Relaxed structures from a DFT study of N2H4 adsorbed on Mo(110) precovered with 2.7 CH2CHCH2 per nm²

They can include metastable forms and reference structures, such as a clean host or a free molecule. Learned potentials proposed many of the starting structures, and made any amorphous part.

A slab (C9H19Mo64N2), relaxed in rev-vdW-DF2 with the first 32 atoms held:
94
Lattice="10.9074 0 0 -3.6358 10.2836 0 0 0 25" pbc="T T F"
Mo 0 0 6
Mo 2.727 0 6
Mo 5.454 0 6
Mo 8.181 0 6
Mo -0.909 2.571 6
Mo 1.818 2.571 6
Mo 4.545 2.571 6
Mo 7.272 2.571 6
Mo -1.818 5.142 6
Mo 0.909 5.142 6
Mo 3.636 5.142 6
Mo 6.363 5.142 6
Mo -2.727 7.713 6
Mo 0 7.713 6
Mo 2.727 7.713 6
Mo 5.454 7.713 6
Mo 0.909 1.285 8.226
Mo 3.636 1.285 8.226
Mo 6.363 1.285 8.226
Mo 9.089 1.285 8.226
Mo 0 3.856 8.226
Mo 2.727 3.856 8.226
Mo 5.454 3.856 8.226
Mo 8.181 3.856 8.226
Mo -0.909 6.427 8.226
Mo 1.818 6.427 8.226
Mo 4.545 6.427 8.226
Mo 7.272 6.427 8.226
Mo -1.818 8.998 8.226
Mo 0.909 8.998 8.226
Mo 3.636 8.998 8.226
Mo 6.363 8.998 8.226
Mo 2.729 0.014 10.437
Mo 0.926 5.143 10.449
Mo 1.814 10.266 10.441
Mo 1.81 2.584 10.475
Mo 4.558 2.565 10.472
Mo 7.264 2.577 10.478
Mo 10 2.559 10.454
Mo -1.802 5.14 10.473
Mo 3.643 5.119 10.467
Mo 6.335 5.17 10.471
Mo -0.012 7.712 10.483
Mo 2.75 7.694 10.489
Mo 5.46 7.733 10.466
Mo 8.169 7.699 10.459
Mo -3.621 10.264 10.48
Mo 4.535 10.282 10.459
Mo 3.619 1.219 12.583
Mo 0.936 1.297 12.621
Mo 9.123 1.32 12.631
Mo 2.736 3.789 12.595
Mo 8.146 3.916 12.563
Mo -0.843 6.417 12.622
Mo 1.824 6.457 12.643
Mo 7.338 6.453 12.627
Mo 0.934 8.954 12.629
Mo 6.315 9.015 12.632
Mo 3.587 9.068 12.623
Mo 6.372 1.27 12.658
Mo 5.456 3.843 12.691
Mo -0.022 3.858 12.739
Mo 4.595 6.401 12.74
Mo -1.844 9.026 12.723
C 9.392 3.008 14.361
C 4.685 8.104 14.408
C -1.856 7.438 14.466
C -0.394 9.495 14.498
H 9.263 1.884 14.629
C 0.948 2.828 14.56
C 3.153 6.118 14.589
H 0.87 1.707 14.731
H -0.945 6.781 14.695
H 2.26 6.806 14.745
H 3.795 8.803 14.652
H 0.533 8.868 14.727
H 8.509 3.587 14.755
N 6.204 1.854 14.871
N 5.569 3.178 14.893
C -0.262 3.571 14.879
C 4.445 6.735 14.889
H 8.15 6.977 14.927
H 5.604 8.561 14.851
C -1.66 8.842 14.873
H 3.349 0.22 14.951
H 4.552 3.02 15.004
H 1.876 3.189 15.035
H 2.993 5.162 15.109
H 7.175 1.964 15.188
H 5.728 1.207 15.516
H -0.271 4.387 15.606
H 5.113 6.298 15.637
H -2.328 9.305 15.602
H 5.928 3.756 15.667

A slab (C9H19Mo64N2), relaxed in rev-vdW-DF2 with the first 32 atoms held:
94
Lattice="10.9074 0 0 -3.6358 10.2836 0 0 0 25" pbc="T T F"
Mo 0 0 6
Mo 2.727 0 6
Mo 5.454 0 6
Mo 8.181 0 6
Mo -0.909 2.571 6
Mo 1.818 2.571 6
Mo 4.545 2.571 6
Mo 7.272 2.571 6
Mo -1.818 5.142 6
Mo 0.909 5.142 6
Mo 3.636 5.142 6
Mo 6.363 5.142 6
Mo -2.727 7.713 6
Mo 0 7.713 6
Mo 2.727 7.713 6
Mo 5.454 7.713 6
Mo 0.909 1.285 8.226
Mo 3.636 1.285 8.226
Mo 6.363 1.285 8.226
Mo 9.089 1.285 8.226
Mo 0 3.856 8.226
Mo 2.727 3.856 8.226
Mo 5.454 3.856 8.226
Mo 8.181 3.856 8.226
Mo -0.909 6.427 8.226
Mo 1.818 6.427 8.226
Mo 4.545 6.427 8.226
Mo 7.272 6.427 8.226
Mo -1.818 8.998 8.226
Mo 0.909 8.998 8.226
Mo 3.636 8.998 8.226
Mo 6.363 8.998 8.226
Mo 0.903 5.145 10.44
Mo 6.368 5.136 10.437
Mo 5.458 7.698 10.45
Mo 0.012 0.009 10.461
Mo 5.44 0.012 10.467
Mo 1.82 2.568 10.489
Mo 4.554 2.578 10.468
Mo 7.272 2.574 10.474
Mo 9.984 2.564 10.471
Mo -1.812 5.132 10.465
Mo 3.625 5.136 10.468
Mo -2.727 7.726 10.464
Mo 0.018 7.707 10.484
Mo 2.733 7.704 10.462
Mo -0.898 10.267 10.451
Mo 4.542 10.275 10.452
Mo 0.94 1.226 12.6
Mo 6.419 1.223 12.637
Mo 9.093 1.313 12.645
Mo 2.706 3.902 12.592
Mo 5.457 3.861 12.646
Mo 8.137 3.951 12.642
Mo -0.876 6.388 12.593
Mo 7.321 6.434 12.614
Mo 4.579 6.463 12.622
Mo -1.825 8.972 12.634
Mo 0.916 9.014 12.603
Mo 3.631 9.018 12.577
Mo 3.638 1.324 12.739
Mo 0.011 3.812 12.741
Mo 1.83 6.425 12.701
Mo 6.348 8.993 12.696
C -0.357 2.107 14.38
C 3.99 3.025 14.38
C 4.887 8.138 14.372
C 4.959 0.741 14.544
C -1.298 4.404 14.541
C 7.372 7.997 14.492
H 9.529 1.638 14.646
H 5.002 3.518 14.642
H 4.802 7.011 14.626
H 5.999 1.188 14.701
H 8.564 3.985 14.722
H 7.314 6.875 14.691
H 0.435 1.428 14.797
H 3.182 3.683 14.796
H 4 8.667 14.809
C 6.152 8.723 14.836
C 3.877 1.65 14.878
C -0.217 3.482 14.878
H -1.247 5.402 15.015
N 1.767 6.461 15.009
H -2.606 8.389 14.953
H 1.293 10.034 15.025
H 0.194 7.682 15.072
H 1.415 5.518 15.222
H 2.738 6.518 15.335
H 3.1 1.377 15.596
H 6.154 9.541 15.562
H 0.511 3.698 15.669
N 1.013 7.501 15.681
H 0.676 7.154 16.588

A slab (C9H19Mo64N2), relaxed in rev-vdW-DF2 with the first 32 atoms held:
94
Lattice="10.9074 0 0 -3.6358 10.2836 0 0 0 25" pbc="T T F"
Mo 0 0 6
Mo 2.727 0 6
Mo 5.454 0 6
Mo 8.181 0 6
Mo -0.909 2.571 6
Mo 1.818 2.571 6
Mo 4.545 2.571 6
Mo 7.272 2.571 6
Mo -1.818 5.142 6
Mo 0.909 5.142 6
Mo 3.636 5.142 6
Mo 6.363 5.142 6
Mo -2.727 7.713 6
Mo 0 7.713 6
Mo 2.727 7.713 6
Mo 5.454 7.713 6
Mo 0.909 1.285 8.226
Mo 3.636 1.285 8.226
Mo 6.363 1.285 8.226
Mo 9.089 1.285 8.226
Mo 0 3.856 8.226
Mo 2.727 3.856 8.226
Mo 5.454 3.856 8.226
Mo 8.181 3.856 8.226
Mo -0.909 6.427 8.226
Mo 1.818 6.427 8.226
Mo 4.545 6.427 8.226
Mo 7.272 6.427 8.226
Mo -1.818 8.998 8.226
Mo 0.909 8.998 8.226
Mo 3.636 8.998 8.226
Mo 6.363 8.998 8.226
Mo 4.549 2.568 10.434
Mo 9.987 2.564 10.423
Mo 3.637 5.129 10.445
Mo 2.735 0.002 10.48
Mo 5.455 0.004 10.479
Mo 1.811 2.565 10.452
Mo 7.272 2.562 10.46
Mo -1.803 5.143 10.49
Mo 0.903 5.141 10.467
Mo 6.362 5.154 10.459
Mo -2.701 7.697 10.473
Mo -0.017 7.737 10.473
Mo 2.724 7.707 10.454
Mo 5.468 7.721 10.463
Mo -3.625 10.269 10.493
Mo 4.531 10.271 10.468
Mo 0.89 1.347 12.588
Mo 3.645 1.324 12.635
Mo 6.311 1.38 12.637
Mo 0.028 3.808 12.649
Mo 8.174 3.785 12.578
Mo 2.762 3.907 12.617
Mo 5.493 3.872 12.618
Mo 7.249 6.389 12.636
Mo 1.801 6.469 12.56
Mo 6.407 8.941 12.602
Mo 3.649 9.03 12.648
Mo 9.108 1.232 12.725
Mo -0.951 6.39 12.678
Mo 4.526 6.432 12.699
Mo 0.972 8.959 12.663
Mo -1.76 9.046 12.794
C 2.149 0.611 14.383
C 3.058 5.595 14.362
C 5.104 9.846 14.38
C 7.816 1.868 14.511
C 5.538 5.44 14.5
H 3.138 1.166 14.625
H 2.946 4.475 14.635
H 4.082 9.382 14.649
H 6.766 1.464 14.706
H 5.481 4.321 14.705
C -0.311 8.765 14.653
H 0.651 9.375 14.725
H 1.319 1.249 14.789
H 8.995 5.288 14.795
H 2.181 6.169 14.773
C 4.321 6.178 14.835
H 5.899 9.167 14.794
C 8.89 0.942 14.861
N -0.151 4.309 14.869
N -0.91 5.55 14.904
C -1.494 9.54 14.931
H 7.874 2.876 14.972
H 6.467 5.838 14.958
H 0.805 4.516 15.182
H -0.195 7.827 15.195
H -0.557 3.6 15.496
H 9.649 1.183 15.613
H 4.324 6.995 15.562
H -2.231 9.235 15.678
H -0.773 6.055 15.797

A slab (C9H19Mo64N2), relaxed in rev-vdW-DF2 with the first 32 atoms held:
94
Lattice="10.9074 0 0 -3.6358 10.2836 0 0 0 25" pbc="T T F"
Mo 0 0 6
Mo 2.727 0 6
Mo 5.454 0 6
Mo 8.181 0 6
Mo -0.909 2.571 6
Mo 1.818 2.571 6
Mo 4.545 2.571 6
Mo 7.272 2.571 6
Mo -1.818 5.142 6
Mo 0.909 5.142 6
Mo 3.636 5.142 6
Mo 6.363 5.142 6
Mo -2.727 7.713 6
Mo 0 7.713 6
Mo 2.727 7.713 6
Mo 5.454 7.713 6
Mo 0.909 1.285 8.226
Mo 3.636 1.285 8.226
Mo 6.363 1.285 8.226
Mo 9.089 1.285 8.226
Mo 0 3.856 8.226
Mo 2.727 3.856 8.226
Mo 5.454 3.856 8.226
Mo 8.181 3.856 8.226
Mo -0.909 6.427 8.226
Mo 1.818 6.427 8.226
Mo 4.545 6.427 8.226
Mo 7.272 6.427 8.226
Mo -1.818 8.998 8.226
Mo 0.909 8.998 8.226
Mo 3.636 8.998 8.226
Mo 6.363 8.998 8.226
Mo 0.006 -0.001 10.441
Mo 9.994 2.567 10.448
Mo 3.641 5.115 10.445
Mo 8.166 0.001 10.453
Mo 1.816 2.579 10.458
Mo 4.562 2.564 10.475
Mo 7.266 2.582 10.463
Mo 9.078 5.149 10.472
Mo 0.911 5.153 10.462
Mo 6.35 5.164 10.459
Mo -0.021 7.704 10.47
Mo 2.708 7.7 10.471
Mo 5.438 7.723 10.483
Mo 8.173 7.717 10.479
Mo -0.895 10.272 10.459
Mo 1.836 10.261 10.462
Mo 3.638 1.217 12.594
Mo 0.97 1.308 12.613
Mo 6.39 1.274 12.646
Mo 9.111 1.377 12.59
Mo 2.722 3.801 12.619
Mo 8.139 3.954 12.579
Mo 1.835 6.376 12.573
Mo 6.41 9.075 12.608
Mo 5.419 3.813 12.656
Mo -0.02 3.868 12.691
Mo 7.253 6.43 12.701
Mo -0.914 6.487 12.652
Mo 4.577 6.463 12.651
Mo 0.961 8.96 12.73
Mo 3.736 9.005 12.747
Mo -1.844 9.102 12.651
C 9.426 3.051 14.351
C 0.578 7.286 14.383
C 0.996 2.883 14.489
C -0.312 9.605 14.517
H 9.31 1.937 14.624
C 5.609 6.58 14.616
C 5.043 9.049 14.59
H 0.936 1.764 14.696
H -0.454 6.847 14.654
H -1.364 9.204 14.711
H 6.166 9.185 14.709
C -0.215 3.628 14.825
H 8.552 3.638 14.757
H 1.355 6.591 14.799
H 6.667 6.914 14.822
C 4.615 7.662 14.76
N 6.243 1.821 14.868
H 4.527 2.89 14.917
N 5.543 3.1 14.888
H 1.929 3.277 14.942
C 0.755 8.666 14.864
H 3.387 0.325 14.986
H 7.21 1.996 15.167
H 5.385 5.694 15.223
H 4.571 9.803 15.235
H 3.76 7.462 15.416
H 5.814 1.154 15.525
H -0.208 4.45 15.546
H 1.511 8.893 15.623
H 5.816 3.667 15.707

A slab (C9H19Mo64N2), relaxed in rev-vdW-DF2 with the first 32 atoms held:
94
Lattice="10.9074 0 0 -3.6358 10.2836 0 0 0 25" pbc="T T F"
Mo 0 0 6
Mo 2.727 0 6
Mo 5.454 0 6
Mo 8.181 0 6
Mo -0.909 2.571 6
Mo 1.818 2.571 6
Mo 4.545 2.571 6
Mo 7.272 2.571 6
Mo -1.818 5.142 6
Mo 0.909 5.142 6
Mo 3.636 5.142 6
Mo 6.363 5.142 6
Mo -2.727 7.713 6
Mo 0 7.713 6
Mo 2.727 7.713 6
Mo 5.454 7.713 6
Mo 0.909 1.285 8.226
Mo 3.636 1.285 8.226
Mo 6.363 1.285 8.226
Mo 9.089 1.285 8.226
Mo 0 3.856 8.226
Mo 2.727 3.856 8.226
Mo 5.454 3.856 8.226
Mo 8.181 3.856 8.226
Mo -0.909 6.427 8.226
Mo 1.818 6.427 8.226
Mo 4.545 6.427 8.226
Mo 7.272 6.427 8.226
Mo -1.818 8.998 8.226
Mo 0.909 8.998 8.226
Mo 3.636 8.998 8.226
Mo 6.363 8.998 8.226
Mo 1.822 2.579 10.448
Mo 7.267 2.567 10.446
Mo 5.459 7.7 10.45
Mo 5.442 0.007 10.474
Mo 8.165 0.011 10.479
Mo 4.554 2.556 10.467
Mo 9.998 2.566 10.462
Mo 0.903 5.148 10.455
Mo 6.357 5.127 10.458
Mo 3.625 5.157 10.468
Mo 9.084 5.155 10.467
Mo -2.71 7.725 10.459
Mo 0.014 7.695 10.461
Mo 2.719 7.73 10.457
Mo -0.917 10.279 10.492
Mo 7.259 10.282 10.468
Mo 9.057 1.393 12.642
Mo 0.018 3.797 12.606
Mo 2.698 3.865 12.577
Mo 5.461 3.907 12.623
Mo 8.222 3.863 12.607
Mo -0.92 6.383 12.621
Mo 4.506 6.498 12.595
Mo -1.766 8.966 12.606
Mo 0.932 9.011 12.626
Mo 3.697 8.98 12.598
Mo 6.394 9.047 12.635
Mo 0.941 1.257 12.744
Mo 3.617 1.383 12.652
Mo 1.822 6.401 12.703
Mo 7.249 6.435 12.693
Mo 6.343 1.282 12.764
C 5.822 5.661 14.389
C 2.415 9.799 14.366
C -3.066 9.863 14.391
C -0.37 1.878 14.531
C 8.301 5.463 14.472
C 4.975 1.712 14.637
H 1.399 9.292 14.607
H 6.814 9.399 14.639
H 3.973 1.178 14.736
H 9.492 1.452 14.703
H 8.232 4.347 14.692
H 5.701 4.563 14.662
H 4.957 6.239 14.807
C 7.106 6.227 14.827
H 3.243 9.15 14.77
H -2.277 9.187 14.816
C 6.11 0.868 14.916
C 0.704 0.956 14.881
H -1.659 5.849 14.908
H -0.324 2.873 15.013
N 1.788 6.394 14.987
H 4.937 2.665 15.172
H 1.53 4.444 15.248
H 0.846 6.657 15.303
H 3.067 4.912 15.359
H 2.416 7.114 15.366
H 7.143 7.057 15.538
H 6.88 1.148 15.638
H 1.469 1.215 15.617
N 2.126 5.154 15.712
